Relaxed point defects in Na2Zn3SnAs4 (Cm)

Each is one defect in a periodic cell, named by the atoms that it adds and removes. Nearby atoms may have rearranged, and its site needn't be the most stable one. Unless it was free, the lattice is the bulk crystal's, which may come from another functional.

As in place of one Na atom (As21Na9Sn5Zn15, charge +2), relaxed in r2SCAN:
50
Lattice="8.3697 6.226 0.0074 -5.3017 6.226 -6.4841 -3.068 8.3013 6.4767" pbc="T T T"
Sn -0.605 8.303 -5.476
Zn -3.486 4.287 -4.245
Zn -3.614 8.314 -4.179
As -4.789 10.366 -3.609
As 3.617 12.456 -3.583
Na 1.356 14.497 -3.364
Na 1.322 10.422 -3.32
As -1.188 4.109 -2.978
As -1.011 12.443 -2.991
As -1.035 8.369 -2.92
Zn -2.191 14.545 -2.793
Zn -2.372 6.316 -2.508
Zn -2.438 10.413 -2.545
Zn 2.97 8.251 -1.303
Zn -5.284 10.354 -1.281
Zn 3.01 12.451 -1.293
Zn -5.396 14.524 -1.257
As 2.241 10.362 -0.273
As 2.215 6.19 -0.234
As -6.008 12.447 -0.197
As 2.209 14.519 -0.224
Na 0.029 16.732 -0.171
As 2.326 2.043 -0.148
Na -0.013 4.127 -0.069
Na 0.017 12.339 -0.129
As -2.312 6.22 0.018
Na 8.337 6.212 0.013
Na -0.005 8.264 0.014
As 6.004 8.252 -0.005
As -2.303 10.331 0.011
As -2.362 18.675 0
As -2.052 14.502 0.419
Sn -3.727 8.284 0.841
Sn 4.653 10.387 0.816
Sn 4.59 6.22 0.89
Sn -3.634 12.404 0.963
Zn 1.717 10.362 2.141
Zn 1.634 6.195 2.238
Zn 1.831 14.519 2.244
As -1.142 14.523 2.8
As 0.414 16.535 2.807
As 0.419 12.491 2.864
As 0.697 8.334 2.999
Na -1.681 6.23 3.109
Na -1.739 10.335 3.186
As 4.181 10.495 3.412
As 4.251 14.533 3.458
Zn 2.844 12.55 3.972
Zn 2.84 16.531 3.954
Zn 0.019 12.405 5.254

As in place of one Na atom (As21Na9Sn5Zn15, charge -2), loosely relaxed in r2SCAN:
50
Lattice="8.3697 6.226 0.0074 -5.3017 6.226 -6.4841 -3.068 8.3013 6.4767" pbc="T T T"
As 2.924 12.457 -6.235
Zn -3.566 8.335 -4.269
Zn 4.816 10.365 -4.171
As 3.555 12.461 -3.743
As -4.714 10.395 -3.557
As 3.822 8.304 -3.373
Na 1.312 10.333 -3.282
Na 1.321 14.569 -3.261
As -1.039 8.311 -3.2
As -0.945 4.158 -3.068
As -1.011 12.457 -3.004
Zn -2.276 6.248 -2.801
Zn -2.324 10.369 -2.518
Zn -2.367 14.525 -2.538
Zn -5.433 10.388 -1.284
Zn -5.359 14.574 -1.25
Zn 2.92 4.076 -1.192
Zn 2.918 8.407 -1.155
Zn 3.091 12.396 -1.169
As 1.892 2.036 -0.288
As -2.687 6.127 -0.272
As 1.861 10.454 -0.301
As -6.112 12.462 -0.177
As 2.23 14.535 -0.181
As 2.341 6.241 -0.139
Na -0.116 8.209 -0.097
Na -0.121 4.315 0.002
As -2.221 10.32 0.012
As -2.429 14.557 -0.027
Na -0.09 12.576 0.085
As -1.892 18.874 0.142
As 6.54 8.076 0.152
Na -0.037 16.524 0.157
Sn -3.81 16.822 0.601
Sn 4.473 10.101 0.742
Sn -3.698 8.307 0.816
Sn -3.672 12.389 0.796
Sn 4.791 6.242 0.893
Zn 1.696 10.381 2.242
Zn 1.735 6.25 2.321
Zn 1.86 14.521 2.429
As 0.539 8.307 2.886
As 0.723 12.472 3.054
Na -1.649 14.562 3.091
Na -1.737 6.177 3.211
Na -1.65 10.392 3.151
As 4.262 10.349 3.41
As 4.486 14.498 3.43
Zn 3.116 12.476 4.095
Zn 3.172 16.55 4.1

As in place of one Na atom (As21Na9Sn5Zn15, charge -4), loosely relaxed in r2SCAN:
50
Lattice="8.3697 6.226 0.0074 -5.3017 6.226 -6.4841 -3.068 8.3013 6.4767" pbc="T T T"
Zn -3.628 8.276 -4.282
Zn 4.74 10.43 -4.235
As -4.697 10.392 -3.578
As 3.604 12.47 -3.55
As 3.895 8.294 -3.405
Na 1.349 10.367 -3.288
Na 1.292 14.562 -3.327
As -1.057 8.261 -3.151
As -0.959 4.152 -3.073
As -1.035 12.435 -3.042
Zn -2.353 6.212 -2.557
Zn -2.322 10.33 -2.509
Zn -2.337 14.541 -2.537
Zn -5.358 10.337 -1.259
Zn -5.358 14.558 -1.283
Zn 2.938 8.412 -1.191
Zn 3.226 12.461 -1.16
As 1.951 14.517 -0.454
As 1.871 2.007 -0.316
As 1.944 10.477 -0.309
As 2.367 6.241 -0.163
As -6.137 12.458 -0.224
Na -0.141 8.278 -0.055
Na -0.187 12.473 -0.071
Na -0.073 4.301 -0.028
As -2.481 6.158 -0.038
As -2.361 10.266 0.007
As -2.477 14.58 -0.022
Na -0.084 16.576 0.004
As 6.574 8.074 0.126
As -1.885 18.865 0.155
Sn 4.588 10.122 0.714
Sn -3.84 16.85 0.654
Sn -3.711 12.389 0.795
Sn 4.838 6.241 0.862
Sn -3.919 8.225 1.044
Zn 1.485 14.532 1.979
Zn 1.767 10.367 2.204
Zn 1.77 6.23 2.318
As 0.584 8.31 2.87
As 0.794 12.479 3.031
Na -1.683 6.165 3.056
Na -1.634 10.397 3.075
Na -1.714 14.561 3.117
As 4.248 10.369 3.379
As -3.643 8.273 3.839
Zn 3.165 12.563 4.082
Zn 3.217 16.485 4.059
Zn -0.126 12.359 5.261
As 5.175 14.519 6.337

As in place of one Na atom (As21Na9Sn5Zn15, charge +1, atomic moments summing to 0.5 μB), loosely relaxed in r2SCAN:
50
Lattice="8.3697 6.226 0.0074 -5.3017 6.226 -6.4841 -3.068 8.3013 6.4767" pbc="T T T"
Na 3.02 12.452 -6.432
Sn -0.712 8.379 -5.557
Zn 4.772 10.427 -4.266
Zn -3.653 8.283 -4.176
As -4.8 10.351 -3.604
As 3.585 12.427 -3.571
Na 1.323 10.349 -3.356
Na 1.364 14.496 -3.345
As -1.216 4.104 -3.02
As -1.106 8.345 -2.984
As -0.96 12.401 -2.991
Zn -2.139 14.523 -2.811
Zn -2.441 10.43 -2.559
Zn -2.425 6.281 -2.518
Zn 2.932 8.263 -1.292
Zn -5.36 10.367 -1.298
Zn 2.921 12.454 -1.294
Zn -5.46 14.568 -1.284
As 2.183 2.088 -0.202
As 2.224 6.2 -0.212
As 2.267 10.363 -0.215
As -6.054 12.475 -0.224
As 2.263 14.536 -0.174
Na -0.066 4.128 -0.072
Na 0.026 16.712 -0.112
As -2.275 6.229 0.004
Na -0.006 8.287 0.011
As 6.036 8.254 0.017
As -2.294 10.385 -0.007
Na 0.014 12.408 -0.004
As -2.309 18.671 0.03
As -2.15 14.611 0.334
Sn 4.693 10.389 0.844
Sn 4.623 6.207 0.883
Sn -3.673 8.305 0.865
Sn -3.664 12.452 0.928
Zn 1.568 6.171 2.206
Zn 1.708 10.386 2.238
Zn 1.828 14.456 2.318
As -1.405 14.837 2.721
As 0.621 12.439 2.904
As 0.507 16.493 2.852
As 0.74 8.305 3.008
Na -1.64 6.212 3.112
Na -1.687 10.413 3.127
As 4.417 10.391 3.446
As 4.387 14.444 3.478
Zn 2.985 12.385 3.967
Zn 3.045 16.438 3.99
Zn -0.137 12.447 5.152

As in place of one Na atom (As21Na9Sn5Zn15, charge -1, atomic moments summing to 0.6 μB), loosely relaxed in r2SCAN:
50
Lattice="8.3697 6.226 0.0074 -5.3017 6.226 -6.4841 -3.068 8.3013 6.4767" pbc="T T T"
As 2.861 12.37 -6.109
Zn -3.552 8.331 -4.206
Zn 4.86 10.348 -4.15
As 3.589 12.452 -3.699
As -4.719 10.386 -3.569
As 3.792 8.314 -3.403
Na 1.321 10.367 -3.275
Na 1.298 14.583 -3.247
As -1.011 8.327 -3.128
As -0.908 4.14 -3.038
As -1.013 12.477 -3.017
Zn -2.207 6.227 -2.748
Zn -2.367 14.564 -2.557
Zn -2.333 10.409 -2.52
Zn 2.905 4.16 -1.263
Zn -5.438 10.386 -1.301
Zn -5.382 14.521 -1.272
Zn 2.892 8.418 -1.193
Zn 3.067 12.405 -1.167
As -2.683 6.154 -0.27
As 1.869 10.454 -0.29
As 2.147 2.078 -0.22
As 2.275 6.27 -0.167
As -6.06 12.458 -0.152
As 2.194 14.544 -0.218
Na -0.132 4.271 0.032
Na -0.111 8.212 -0.037
As -2.198 10.317 0.004
As -2.321 14.542 -0.026
Na -0.074 12.557 0.07
Na -0.013 16.573 0.112
As -2.07 18.788 0.068
As 6.5 8.053 0.178
Sn 4.492 10.127 0.704
Sn -3.711 16.674 0.74
Sn -3.737 8.337 0.789
Sn -3.623 12.399 0.823
Sn 4.714 6.246 0.884
Zn 1.695 10.38 2.243
Zn 1.713 6.246 2.311
Zn 1.822 14.534 2.38
As 0.543 8.303 2.894
As 0.67 12.478 2.989
Na -1.625 14.57 3.09
Na -1.758 6.199 3.183
Na -1.648 10.355 3.163
As 4.26 10.378 3.372
As 4.432 14.516 3.391
Zn 3.083 12.485 3.989
Zn 3.143 16.552 4.1

As in place of one Zn atom (As21Na10Sn5Zn14, charge +1), loosely relaxed in r2SCAN:
50
Lattice="8.3697 6.226 0.0074 -5.3017 6.226 -6.4841 -3.068 8.3013 6.4767" pbc="T T T"
Zn -3.566 8.348 -4.171
Zn 4.814 10.347 -4.184
As -4.761 10.396 -3.619
As 3.666 12.456 -3.585
Na 1.354 10.378 -3.358
Na 1.342 14.517 -3.312
As -0.991 8.353 -3.054
As -0.986 4.137 -3.034
As -1.01 12.457 -3.034
Zn -2.19 6.252 -2.627
Zn -2.383 10.421 -2.571
Zn -2.376 14.508 -2.541
Zn 3.029 8.24 -1.319
Zn -5.345 10.417 -1.318
Zn -5.38 14.544 -1.327
As 3.396 12.427 -1.127
As 2.236 2.066 -0.187
As 2.216 6.214 -0.217
As 2.233 10.314 -0.225
As -6.12 12.471 -0.212
As 2.242 14.576 -0.218
Na -0.033 4.111 -0.045
As -2.394 6.211 -0.015
As 6.063 8.232 0.025
Na -0.063 8.267 -0.048
As -2.285 10.421 -0.032
Na 0.011 12.455 -0.027
As -2.287 14.527 -0.003
Na -0.036 16.638 -0.017
As -2.306 18.672 -0.015
Sn -3.688 12.485 0.847
Sn -3.694 16.608 0.828
Sn 4.635 6.189 0.862
Sn -3.683 8.412 0.904
Sn 4.675 10.274 0.938
Zn 1.686 6.235 2.273
Zn 1.708 10.38 2.336
Zn 1.723 14.513 2.326
As 0.554 8.309 2.859
As 0.577 12.454 2.885
As 0.581 16.598 2.863
Na -1.684 10.394 3.124
Na -1.692 14.515 3.125
Na -1.747 6.242 3.174
As 4.269 10.366 3.506
As 4.29 14.567 3.481
Zn 2.945 12.479 3.935
Zn 2.921 16.628 3.969
Zn -0.092 12.442 5.175
Na 5.276 14.518 6.417

Na in place of one As atom (As19Na11Sn5Zn15, charge +2), relaxed in r2SCAN:
50
Lattice="8.3697 6.226 0.0074 -5.3017 6.226 -6.4841 -3.068 8.3013 6.4767" pbc="T T T"
Sn -0.602 8.299 -5.573
Zn -3.695 8.377 -4.311
Zn 4.601 10.323 -4.314
As 3.609 8.269 -3.556
As -4.863 10.387 -3.612
As 3.639 12.477 -3.585
Na 1.381 10.388 -3.295
Zn -2.342 6.208 -3.169
Na 1.26 14.526 -3.246
As -1.067 8.306 -2.95
As -1.094 12.419 -2.96
As -1.039 4.141 -2.912
Zn -2.493 10.389 -2.604
Zn -2.466 14.458 -2.562
Zn 3.026 12.522 -1.28
Zn -5.289 14.491 -1.311
Zn 3.206 8.354 -1.18
Zn -5.042 10.333 -1.182
Na -1.265 6.295 -0.459
As 2.097 6.254 -0.275
As -6.093 12.418 -0.224
As 2.306 14.551 -0.169
As 2.451 10.457 -0.135
Na 0.005 3.597 -0.016
Na 0.116 8.957 -0.024
As -2.456 10.364 -0.024
Na 0.011 12.533 0.017
As -2.335 14.5 -0.006
Na 0.009 16.551 -0.024
As 5.931 8.203 0.063
As -2.335 18.715 0.096
Sn 4.492 6.167 0.929
Sn -3.607 8.102 0.904
Sn -3.731 12.459 0.94
Sn 4.871 10.508 0.957
Zn 1.528 6.224 2.168
Zn 1.858 10.405 2.337
Zn 1.807 14.534 2.31
As 0.524 8.33 2.833
As 0.622 12.451 2.901
Na -1.705 10.363 3.113
Na -1.63 14.515 3.127
Na -1.811 6.201 3.393
As 4.251 10.335 3.535
As 4.273 14.54 3.507
Zn 2.843 16.594 3.991
Zn 2.934 12.454 4.054
Zn -0.104 12.484 5.165
As -0.732 10.345 6.25
Na 5.259 14.5 6.428

Na in place of one As atom (As19Na11Sn5Zn15, charge +4), loosely relaxed in r2SCAN:
50
Lattice="8.3697 6.226 0.0074 -5.3017 6.226 -6.4841 -3.068 8.3013 6.4767" pbc="T T T"
Zn -3.192 8.984 -4.427
Na -3.928 6.303 -3.602
As 3.555 8.334 -3.564
As -4.896 10.375 -3.591
Na 1.18 10.302 -3.226
As -1.104 8.42 -3.104
Na 1.092 14.675 -3.136
As -0.994 4.022 -3.025
As -1.01 12.476 -3.018
Zn -2.396 14.517 -2.71
Zn -2.54 10.66 -2.457
Zn -1.415 6.229 -2.297
Zn 5.862 8.094 -2.326
Zn 3.036 8.235 -1.239
Zn -5.208 10.416 -1.213
Zn -4.976 14.516 -1.194
Zn 3.127 12.44 -0.692
As 2.128 6.195 -0.27
As 2.17 14.595 -0.254
As -2.728 6.208 -0.229
As 2.185 10.299 -0.231
As -6.048 12.504 -0.17
Na -0.007 12.43 -0.08
As -2.253 14.545 -0.107
Na -0.129 4.062 -0.031
Na -0.109 8.327 0.011
As -2.308 10.372 -0.013
Na -0.012 16.707 -0.043
As -2.301 18.736 -0.027
As 6.043 8.189 0.13
Sn -3.588 16.616 0.776
Sn 4.536 6.16 0.884
Sn -3.795 8.421 0.897
Sn 4.592 10.248 0.94
Sn -3.555 12.52 0.86
Zn 1.4 6.237 2.108
Zn -6.18 11.832 2.14
Zn 1.587 10.365 2.248
Zn 1.56 14.512 2.218
As 0.486 12.44 2.841
As 0.48 8.303 2.905
Na -1.588 14.527 2.999
Na -1.836 6.254 3.224
Na -1.71 10.313 3.169
As 4.185 10.415 3.492
As 4.207 14.497 3.45
Zn 2.806 12.472 3.91
Zn -0.168 12.442 5.122
Na -3.045 8.295 6.085
As -0.789 10.339 6.253

Na in place of one As atom (As19Na11Sn5Zn15, charge -2), loosely relaxed in r2SCAN:
50
Lattice="8.3697 6.226 0.0074 -5.3017 6.226 -6.4841 -3.068 8.3013 6.4767" pbc="T T T"
Sn -0.591 8.303 -5.519
Zn 4.398 10.337 -4.41
Zn -3.718 8.328 -4.338
As 3.483 12.486 -3.691
As -4.798 10.37 -3.566
Na 1.326 10.338 -3.28
Na 1.216 14.578 -3.287
Zn -2.518 6.196 -3.019
As -1.027 12.375 -2.972
As -1.127 8.237 -2.88
As -1.126 4.234 -2.729
Zn -2.416 10.379 -2.507
Zn -2.311 14.456 -2.493
Zn 2.927 12.56 -1.343
Zn -5.041 14.465 -1.165
Zn 3.339 8.381 -1.144
Zn -5.111 10.335 -1.133
Na -1.137 6.384 -0.472
As 2.117 6.272 -0.278
As 2.06 14.584 -0.307
As -6.128 12.445 -0.224
As 2.603 10.508 -0.128
Na -0.128 16.582 -0.08
Na 0.051 3.683 0.023
As 5.908 8.257 0.003
Na 0.243 8.99 0.038
As -2.509 10.194 0.008
Na -0.095 12.503 -0.009
As -2.41 18.754 -0.007
As -2.471 14.426 0.071
Sn -3.74 7.875 0.645
Sn 4.575 6.234 0.912
Sn 5.097 10.727 0.943
Sn -3.75 12.343 1.079
Zn 1.527 6.198 2.151
Zn 1.702 14.48 2.177
Zn 1.909 10.39 2.324
As 0.6 8.313 2.895
As 0.569 12.41 2.879
As 0.521 16.551 2.906
Na -1.705 10.276 3.1
Na -1.685 14.49 3.178
As 4.212 14.535 3.306
Na -1.777 6.259 3.425
As 4.257 10.347 3.541
Zn 2.91 16.6 3.936
Zn 2.961 12.473 3.961
Zn 0.038 12.469 5.234
As -0.751 10.337 6.233
Na 5.169 14.557 6.271

Na in place of one Zn atom (As20Na11Sn5Zn14, charge -1), relaxed in r2SCAN:
50
Lattice="8.3697 6.226 0.0074 -5.3017 6.226 -6.4841 -3.068 8.3013 6.4767" pbc="T T T"
Zn -3.529 8.279 -4.176
Zn 4.83 10.409 -4.157
As -4.721 10.355 -3.627
As 3.624 12.463 -3.628
Na 1.404 10.431 -3.435
Na 1.38 14.509 -3.378
As -0.854 8.48 -3.102
As -1.043 12.519 -3.047
Zn -2.342 10.417 -2.634
Zn -2.43 14.542 -2.562
Na -2.266 6.26 -2.26
Zn 2.935 12.442 -1.362
Zn 3.026 8.306 -1.315
Zn -5.316 10.355 -1.315
Zn -5.33 14.504 -1.29
As 2.277 2.068 -0.218
As 2.242 6.224 -0.244
As 2.287 10.384 -0.209
As -6.083 12.431 -0.199
As 2.297 14.514 -0.21
Na -0.008 4.096 -0.065
Na 0.004 8.324 -0.089
As -2.284 10.319 -0.087
Na -0.024 12.436 -0.075
As -2.302 18.701 -0.087
Na -0.018 0.031 -0.007
As 6.026 8.319 0.002
As -2.312 14.493 -0.022
Na 0.003 16.591 -0.015
As -2.14 6.202 0.5
Sn 4.655 6.234 0.85
Sn -3.665 16.635 0.838
Sn -3.664 8.277 0.909
Sn -3.653 12.391 0.867
Sn 4.671 10.41 0.951
Zn 1.628 6.222 2.219
Zn 1.624 10.364 2.246
Zn 1.666 14.531 2.25
As 0.534 12.458 2.838
As 0.524 8.291 2.866
As 0.587 16.626 2.865
Na -1.711 10.326 3.124
Na -1.745 14.547 3.113
Na -1.764 6.198 3.378
As -3.95 12.311 3.414
As 4.228 10.347 3.525
As 4.245 14.517 3.499
Zn 2.904 12.455 3.873
Zn 2.949 16.597 3.919
Zn -0.105 12.436 5.134

Na in place of one Sn atom (As20Na11Sn4Zn15, charge -3), relaxed in r2SCAN:
50
Lattice="8.3697 6.226 0.0074 -5.3017 6.226 -6.4841 -3.068 8.3013 6.4767" pbc="T T T"
Na 3.027 12.383 -6.433
Sn -0.712 8.308 -5.575
Zn -3.763 8.294 -4.266
Zn 4.74 10.386 -4.268
As -4.764 10.385 -3.555
As 3.644 12.434 -3.514
Na 1.39 10.404 -3.289
As -0.947 4.155 -3.087
As -1.014 12.472 -3.132
Na 1.352 14.531 -3.13
As -1.045 8.291 -2.987
Zn -2.343 10.425 -2.596
Zn -2.322 6.167 -2.53
Zn -2.356 14.545 -2.548
Zn 2.946 8.331 -1.332
Zn -4.95 10.211 -1.098
Zn 3.41 12.566 -1.057
As 2.216 6.22 -0.268
As -6.089 12.407 -0.254
As 2.192 2.069 -0.242
As 2.269 10.4 -0.224
As 2.177 14.513 -0.246
As -2.305 10.492 -0.108
Na -0.004 12.498 -0.111
Na 0.08 16.517 -0.072
Na -0.085 4.17 -0.032
As -2.336 6.102 -0.03
Na -0.143 8.335 -0.008
As 6.077 8.288 0.035
As -2.329 14.602 0.009
As -2.355 18.613 0.042
Sn 4.667 6.237 0.78
Sn -3.652 12.478 0.799
Sn 4.691 10.339 0.891
Na -3.65 8.318 0.975
Zn 1.648 6.19 2.205
Zn 1.652 10.386 2.228
Zn 1.966 14.527 2.233
As 0.579 8.29 2.884
As 0.607 12.495 2.854
As 0.653 16.577 2.888
Na -1.774 10.34 3.023
Na -1.793 6.225 3.135
Na -1.662 14.54 3.077
As 4.243 10.396 3.475
As 4.321 14.52 3.698
Zn 2.953 12.512 3.988
Zn 3.019 16.593 3.973
Zn -0.191 8.271 5.144
Zn -0.142 12.421 5.103

Zn in place of one As atom (As19Na10Sn5Zn16, charge +1), loosely relaxed in r2SCAN:
50
Lattice="8.3697 6.226 0.0074 -5.3017 6.226 -6.4841 -3.068 8.3013 6.4767" pbc="T T T"
Na 3.1 12.457 -6.323
Zn -3.57 8.368 -4.169
Zn 4.826 10.36 -4.161
As -4.828 10.383 -3.611
As -4.389 6.252 -3.253
Na 1.491 10.397 -3.3
Na 1.341 14.501 -3.276
As -0.905 8.41 -3.024
As -1.015 12.406 -3.041
Zn -1.898 6.201 -2.811
Zn -2.45 10.409 -2.609
Zn -2.381 14.461 -2.567
Zn -5.392 14.552 -1.311
Zn 3.091 8.317 -1.243
Zn -5.311 10.385 -1.25
Zn 2.822 12.582 -1.127
Zn -2.809 6.209 -0.49
As 2.255 2.083 -0.163
As 2.179 6.239 -0.236
As -6.126 12.49 -0.186
As 2.007 14.635 -0.202
Na -0.098 4.128 -0.077
Na -0.023 8.432 -0.063
As -2.43 10.345 -0.096
As 2.389 10.396 -0.127
As 6.103 8.127 0.03
Na -0.079 12.376 0.023
As -2.259 14.521 -0.03
Na -0.046 16.68 0.018
As -2.284 18.679 0.003
Sn -3.838 8.271 0.781
Sn -3.677 12.471 0.778
Sn -3.666 16.591 0.819
Sn 4.6 6.157 0.854
Sn 4.861 10.269 0.869
Zn 1.593 6.216 2.216
Zn 1.825 10.373 2.337
Zn 1.731 14.515 2.331
As 0.562 8.314 2.873
As 0.606 12.423 2.904
As 0.634 16.614 2.935
Na -1.681 10.324 3.031
Na -1.596 14.531 3.086
Na -1.798 6.242 3.304
As 4.313 10.333 3.438
As -3.895 12.365 3.383
As 4.287 14.52 3.424
Zn 2.967 12.447 3.949
Zn 2.993 16.598 3.969
Zn -0.159 12.449 5.155

Zn in place of one As atom (As19Na10Sn5Zn16, charge +3), relaxed in r2SCAN:
50
Lattice="8.3697 6.226 0.0074 -5.3017 6.226 -6.4841 -3.068 8.3013 6.4767" pbc="T T T"
Zn -3.416 8.526 -4.265
As 3.588 8.328 -3.587
As -4.823 10.365 -3.613
Zn -4.293 6.273 -3.389
Na 1.332 10.381 -3.283
Na 1.227 14.592 -3.24
As -1.092 4.07 -3.089
As -1.067 8.417 -3.093
As -1.019 12.462 -3.031
Zn -2.378 14.536 -2.576
Zn -2.473 10.512 -2.527
Zn -1.799 6.255 -2.431
Zn 2.969 8.259 -1.293
Zn -5.395 10.38 -1.304
Zn -5.355 14.545 -1.34
Zn 3.289 12.431 -0.942
As 2.251 2.065 -0.214
As 2.2 6.21 -0.217
As 2.234 10.339 -0.248
As -6.134 12.486 -0.235
As 2.219 14.53 -0.248
Na -0.08 4.149 -0.05
As -2.551 6.212 -0.069
Na -0.078 8.286 -0.019
As -2.308 10.382 -0.03
Na 0.022 12.427 -0.037
As -2.261 14.513 -0.03
Na -0.015 16.603 -0.03
As -2.27 18.689 0.008
As 6.086 8.233 0.052
Sn -3.683 12.488 0.777
Sn -3.656 16.599 0.772
Sn 4.623 6.191 0.865
Sn -3.77 8.41 0.89
Sn 4.618 10.257 0.915
Zn 1.671 6.229 2.244
Zn 1.884 18.491 2.225
Zn 1.693 10.395 2.28
Zn 1.696 14.53 2.284
As 0.561 8.295 2.855
As 0.562 12.46 2.9
Na -1.655 14.501 3.047
Na -1.674 10.352 3.096
Na -1.788 6.247 3.151
As 4.249 10.395 3.482
As 4.255 14.542 3.47
Zn 2.912 12.475 3.948
Zn 2.83 16.517 4.031
Zn -0.098 12.473 5.174
Na -3.064 8.302 6.358

Zn in place of one As atom (As19Na10Sn5Zn16, charge -1), relaxed in r2SCAN:
50
Lattice="8.3697 6.226 0.0074 -5.3017 6.226 -6.4841 -3.068 8.3013 6.4767" pbc="T T T"
Na 3.106 12.49 -6.212
Zn -3.436 8.323 -4.073
Zn -3.425 4.166 -4.046
As -4.754 10.343 -3.564
As 3.725 8.345 -3.526
Na 1.512 10.463 -3.31
Na 1.333 14.564 -3.263
As -0.751 8.465 -3.169
As -4.207 6.246 -3.068
As -1.003 12.466 -3.105
Zn -2.322 10.418 -2.619
Zn -2.367 14.52 -2.606
Zn -1.57 6.285 -2.534
Zn 2.938 8.292 -1.279
Zn -5.465 14.501 -1.283
Zn -5.225 10.347 -1.189
Zn 2.879 12.411 -1.038
Zn -2.629 6.189 -0.433
As 2.198 6.196 -0.22
As 2.012 10.277 -0.206
As 2.073 14.564 -0.19
As 2.252 2.059 -0.132
Na -0.202 8.208 -0.076
As -2.397 10.362 -0.107
As -6.125 12.455 -0.116
As -2.251 14.537 -0.06
As -2.217 18.719 -0.089
Na -0.176 4.195 -0.013
Na -0.099 12.402 -0.041
Na -0.004 16.632 0.024
As 6.03 8.264 0.051
Sn -3.611 16.659 0.725
Sn 4.649 6.187 0.785
Sn -3.748 8.242 0.781
Sn 4.582 10.411 0.761
Sn -3.641 12.48 0.8
Zn 1.605 6.2 2.243
Zn 1.655 10.348 2.281
Zn 1.723 14.538 2.306
As 0.515 8.274 2.916
As 0.565 12.45 2.9
Na -1.692 10.3 3.017
Na -1.568 14.572 3.021
Na -1.819 6.184 3.317
As 4.235 10.37 3.381
As -3.814 12.371 3.389
As 4.303 14.552 3.415
Zn 2.959 12.482 3.884
Zn 3.026 16.611 4.01
Zn -0.286 12.408 5.12

Zn in place of one As atom (As19Na10Sn5Zn16, charge -3), loosely relaxed in r2SCAN:
50
Lattice="8.3697 6.226 0.0074 -5.3017 6.226 -6.4841 -3.068 8.3013 6.4767" pbc="T T T"
Sn -0.626 8.325 -5.573
Zn 4.58 10.405 -4.299
Zn -3.629 8.254 -4.246
As 3.467 12.472 -3.681
As -4.69 10.353 -3.545
Na 1.335 6.24 -3.247
Na 1.35 10.361 -3.199
Na 1.315 14.56 -3.237
As -1.098 8.234 -2.993
As -0.993 12.453 -3.008
As -1.097 4.234 -2.949
Zn -2.583 6.234 -2.483
Zn -2.315 10.391 -2.515
Zn -2.312 14.551 -2.493
Zn -5.247 14.503 -1.258
Zn 3.277 8.35 -1.162
Zn -5.19 10.318 -1.178
Zn 3.348 12.453 -1.211
As 2.245 10.399 -0.251
As -6.157 12.446 -0.261
As 2.183 14.509 -0.267
As 2.264 2.067 -0.237
As 2.269 6.226 -0.212
Zn -1.908 6.223 -0.077
Na 0.012 12.422 -0.075
Na -0.004 16.545 -0.056
Na 0.01 4.049 0.043
As 5.949 8.274 -0.007
Na 0.036 8.428 -0.009
As -2.414 10.374 0.02
As -2.284 18.656 -0.017
As -2.373 14.485 0.072
Sn -3.57 8.068 0.768
Sn 4.684 6.199 0.883
Sn 4.837 10.606 0.856
Sn -3.781 12.427 0.947
Zn 1.625 6.206 2.218
Zn 1.821 10.395 2.227
Zn 1.736 14.547 2.188
As 0.649 8.332 2.909
As 0.598 12.459 2.868
As 0.547 16.59 2.898
Na -1.646 6.227 3.098
Na -1.688 10.338 3.077
As 4.258 14.569 3.414
As 4.29 10.387 3.506
Zn 2.972 12.485 3.931
Zn 2.946 16.628 3.904
Zn -0.037 12.451 5.169
Na 5.219 14.559 6.331

Zn in place of one As atom (As19Na10Sn5Zn16, charge +2, atomic moments summing to 0.5 μB), relaxed in r2SCAN:
50
Lattice="8.3697 6.226 0.0074 -5.3017 6.226 -6.4841 -3.068 8.3013 6.4767" pbc="T T T"
Zn -3.312 4.152 -4.165
Zn -3.377 8.392 -4.23
As -4.774 10.287 -3.6
As 3.67 8.461 -3.518
Na 1.339 10.432 -3.257
Zn -4.418 6.244 -3.201
Na 1.265 14.533 -3.231
As -0.968 8.37 -3.114
As -1.018 12.443 -3.053
Zn -1.915 6.179 -2.729
Zn -2.414 10.442 -2.562
Zn -2.348 14.532 -2.6
Zn 2.906 8.294 -1.282
Zn -5.418 10.379 -1.305
Zn -5.368 14.512 -1.33
Zn 2.887 12.471 -1.025
As -2.638 6.2 -0.28
As 2.267 2.049 -0.204
As 2.21 6.209 -0.209
As 2.116 10.32 -0.173
As -6.095 12.474 -0.191
As -2.298 10.321 -0.062
As -2.232 14.524 -0.058
As 2.115 14.607 -0.146
Na -0.09 4.166 -0.024
Na -0.128 8.196 -0.025
As 6.088 8.271 0.044
Na -0.062 12.437 0.033
Na -0.022 16.682 0.043
As -2.246 18.709 -0.016
Sn 4.646 6.215 0.84
Sn -3.803 8.348 0.827
Sn 4.575 10.309 0.833
Sn -3.622 12.454 0.764
Sn -3.629 16.608 0.753
Zn 1.671 6.192 2.256
Zn 1.679 10.4 2.322
Zn 1.695 14.616 2.362
As 0.57 8.27 2.872
As 0.579 12.499 2.931
Na -1.631 10.301 3.066
Na -1.624 14.556 3.06
Na -1.778 6.222 3.153
As 4.273 10.396 3.423
As -3.917 12.34 3.388
As 4.304 14.533 3.434
Zn 2.948 12.486 3.93
Zn 2.953 16.576 4.005
Zn -0.166 12.455 5.17
Na -3.036 8.315 6.465
